Relaxed surfaces of MgAsCuO4 (Cmcm)

Miller indices refer to the conventional cell with roughly a = 5.7 Å, b = 8.7 Å, c = 6.2 Å. A slab's termination, or an adsorbate's site, needn't be the most stable one. Unless it was free, the lattice is the bulk crystal's, which may come from another functional.

A (101) slab (10 As, 10 Cu, 10 Mg and 40 O atoms), relaxed in r2SCAN:
70
Lattice="8.4365 0 0 0 8.7283 0 0 0 24.771" pbc="T T F"
As 4.518 2.759 7.264
O 1.449 2.546 7.676
Cu 0.789 7.877 7.806
O 5.972 2.056 7.892
Cu 2.66 1.246 7.953
Cu 8.044 2.346 8.103
O 2.092 6.515 8.133
O 8.03 0.418 8.249
O 6.391 6.665 8.207
O 3.95 4.037 8.254
O 8.174 4.444 8.338
O 3.948 8.593 8.314
Mg 1.813 4.371 8.362
Mg 6.064 8.697 8.389
As 7.231 5.602 9.183
As 3.048 7.441 9.226
O 4.069 6.404 10.054
O 8.313 6.611 10.062
Mg 8.405 0.052 10.317
Mg 4.266 4.29 10.271
O 6.286 4.745 10.318
O 2.103 8.353 10.306
O 6.282 0.171 10.42
O 0.235 2.064 10.409
O 4.418 2.28 10.425
O 2.12 4.157 10.377
As 5.386 1.314 11.344
As 1.201 3.053 11.321
Cu 5.428 7.007 11.289
Cu 1.15 6.037 11.359
O 6.443 2.28 12.242
O 2.219 2.087 12.261
O 0.309 4.13 12.336
Mg 2.391 0 12.385
O 4.503 0.253 12.38
Mg 6.609 4.364 12.385
O 4.473 4.599 12.435
O 0.279 8.475 12.391
O 6.775 6.448 12.529
O 2.563 6.641 12.51
Cu 3.632 2.692 13.412
As 3.581 5.675 13.45
As 7.833 7.414 13.427
Cu 7.79 1.722 13.482
O 0.364 6.449 14.346
O 2.662 4.571 14.394
O 4.547 6.664 14.362
O 6.937 8.557 14.351
O 2.679 0.375 14.465
O 6.932 3.983 14.453
Mg 0.516 4.438 14.5
Mg 4.813 8.677 14.454
O 4.905 2.117 14.709
O 0.713 2.325 14.717
As 1.734 1.287 15.545
As 5.988 3.126 15.588
Mg 7.154 0.031 16.382
O 5.044 4.284 16.433
Mg 2.969 4.357 16.409
O 0.834 0.135 16.457
O 0.832 4.691 16.517
O 5.188 8.311 16.522
O 6.828 2.063 16.564
O 2.69 2.213 16.638
Cu 5.175 6.382 16.668
Cu 2.122 7.482 16.818
O 7.247 6.672 16.879
Cu 3.993 0.852 16.965
O 3.333 6.182 17.095
As 0.264 5.969 17.507

A (101) slab (10 As, 10 Cu, 10 Mg and 40 O atoms), relaxed in r2SCAN:
70
Lattice="8.4365 0 0 0 8.7283 0 0 0 25.0787" pbc="T T F"
O 0.328 2.221 7.232
O 6.454 0.18 7.316
O 1.653 8.016 7.443
Mg 0.024 0.323 7.475
O 2.053 4.404 7.489
Cu 1.835 6.239 7.68
As 5.315 1.365 8.049
Cu 6.304 7.355 8.245
As 1.235 3.163 8.256
O 2.298 2.062 9.046
O 6.45 2.227 9.103
Mg 2.469 8.646 9.175
O 4.516 0.317 9.31
O 2.737 6.551 9.44
O 0.228 3.854 9.486
O 6.935 6.209 9.532
Mg 6.613 4.175 9.565
O 4.596 4.389 9.629
O 0.224 8.548 9.618
Cu 3.831 2.484 10.107
Cu 7.911 1.697 10.228
As 3.624 5.516 10.433
As 7.828 7.336 10.489
O 0.447 6.331 11.318
O 4.608 6.56 11.329
Mg 4.79 8.628 11.368
O 2.66 0.137 11.512
Mg 0.614 4.254 11.49
O 2.664 4.561 11.478
O 6.849 8.244 11.537
O 5.005 1.961 11.595
O 0.744 2.173 11.643
O 6.916 4.025 11.597
As 1.759 1.171 12.539
As 5.978 2.951 12.539
Cu 5.978 6.028 12.539
Cu 1.759 6.986 12.539
O 2.774 2.173 13.436
O 6.95 1.961 13.484
O 5.039 4.025 13.482
O 5.106 8.244 13.542
O 0.859 0.137 13.567
Mg 2.904 4.254 13.588
O 0.854 4.561 13.6
Mg 7.165 8.628 13.711
O 3.071 6.331 13.761
O 7.347 6.56 13.75
As 8.331 5.516 14.646
As 4.127 7.336 14.59
Cu 4.044 1.697 14.851
Cu 8.124 2.484 14.971
O 7.359 4.389 15.45
Mg 5.342 4.175 15.514
O 5.02 6.209 15.547
O 3.294 8.548 15.461
O 3.29 3.854 15.593
O 0.782 6.551 15.639
O 7.439 0.317 15.769
Mg 1.05 8.646 15.903
O 1.221 2.062 16.033
O 5.505 2.227 15.976
As 2.284 3.163 16.823
Cu 5.651 7.355 16.834
As 6.64 1.365 17.03
Cu 1.684 6.239 17.399
Mg 3.495 0.323 17.604
O 1.466 4.404 17.59
O 1.865 8.016 17.636
O 5.501 0.18 17.762
O 3.19 2.221 17.846

A (110) slab (6 As, 6 Cu, 6 Mg and 24 O atoms), relaxed in r2SCAN:
42
Lattice="5.1724 0 0 0 6.3516 0 0 0 26.9643" pbc="T T F"
As 2.546 4.764 6.84
Cu 2.346 1.588 7.399
O 1.633 3.397 7.542
O 1.633 6.13 7.542
O 4.209 1.588 7.61
O 3.9 4.764 8.061
Mg 5.003 0.066 8.591
Mg 5.003 3.11 8.591
Cu 2.703 4.764 9.725
O 0.863 1.588 9.879
O 3.315 0.219 9.987
O 3.315 2.957 9.987
O 0.652 4.764 10.134
As 2.47 1.588 10.466
As 0.422 4.764 11.826
Cu 5.15 1.588 11.962
O 2.329 1.588 12.184
O 4.72 3.42 12.35
O 4.72 6.108 12.35
O 1.985 4.764 12.51
Mg 2.98 0 13.482
Mg 2.98 3.176 13.482
O 3.976 1.588 14.455
O 1.241 0.244 14.615
O 1.241 2.932 14.615
O 3.631 4.764 14.78
Cu 0.811 4.764 15.002
As 0.366 1.588 15.139
As 3.491 4.764 16.499
O 0.136 1.588 16.83
O 2.646 3.395 16.977
O 2.646 6.132 16.977
O 5.098 4.764 17.086
Cu 3.257 1.588 17.24
Mg 0.957 3.241 18.374
Mg 0.957 6.286 18.374
O 2.061 1.588 18.903
O 4.327 0.221 19.422
O 4.327 2.954 19.422
O 1.751 4.764 19.355
Cu 3.615 4.764 19.565
As 3.414 1.588 20.125

A (130) slab (8 As, 8 Cu, 8 Mg and 32 O atoms), relaxed in r2SCAN:
56
Lattice="6.3516 0 0 0 9.4029 0 0 0 23.8147" pbc="T T F"
O 0.223 6.669 7.231
O 2.952 6.669 7.231
As 4.764 3.609 7.54
O 1.588 1.724 7.59
Cu 4.764 6.633 7.567
O 4.764 1.818 7.948
As 1.588 6.959 8.141
Cu 1.588 3.488 8.179
Mg 0.092 0.675 8.299
Mg 3.084 0.675 8.299
O 1.588 8.619 8.636
O 3.411 3.997 8.651
O 6.116 3.997 8.651
O 4.764 8.801 8.977
O 1.588 6.117 9.658
Cu 4.764 2.258 9.954
O 0.197 1.441 10.16
O 2.979 1.441 10.16
O 4.764 6.33 10.179
Mg 0.02 4.987 10.488
Mg 3.156 4.987 10.488
As 4.764 8.018 10.49
As 1.588 1.976 10.919
Cu 1.588 8.242 10.853
O 1.588 3.663 11.012
O 4.764 3.687 11.331
O 3.414 8.431 11.418
O 6.113 8.431 11.418
O 0.239 5.89 12.396
O 2.937 5.89 12.396
O 1.588 1.231 12.483
O 4.764 1.255 12.802
As 4.764 2.943 12.896
Cu 4.764 6.079 12.962
As 1.588 6.303 13.325
Mg 3.196 9.334 13.327
Mg 6.332 9.334 13.327
O 1.588 7.992 13.636
O 3.373 3.477 13.654
O 6.154 3.477 13.654
Cu 1.588 2.66 13.861
O 4.764 8.205 14.157
O 1.588 5.52 14.837
O 0.235 0.922 15.164
O 2.94 0.922 15.164
O 4.764 5.702 15.178
Mg 3.268 4.244 15.516
Mg 6.259 4.244 15.516
Cu 4.764 1.43 15.636
As 4.764 7.362 15.673
O 1.588 3.101 15.867
O 4.764 3.194 16.224
Cu 1.588 7.688 16.248
As 1.588 1.309 16.274
O 3.399 7.652 16.583
O 6.128 7.652 16.583
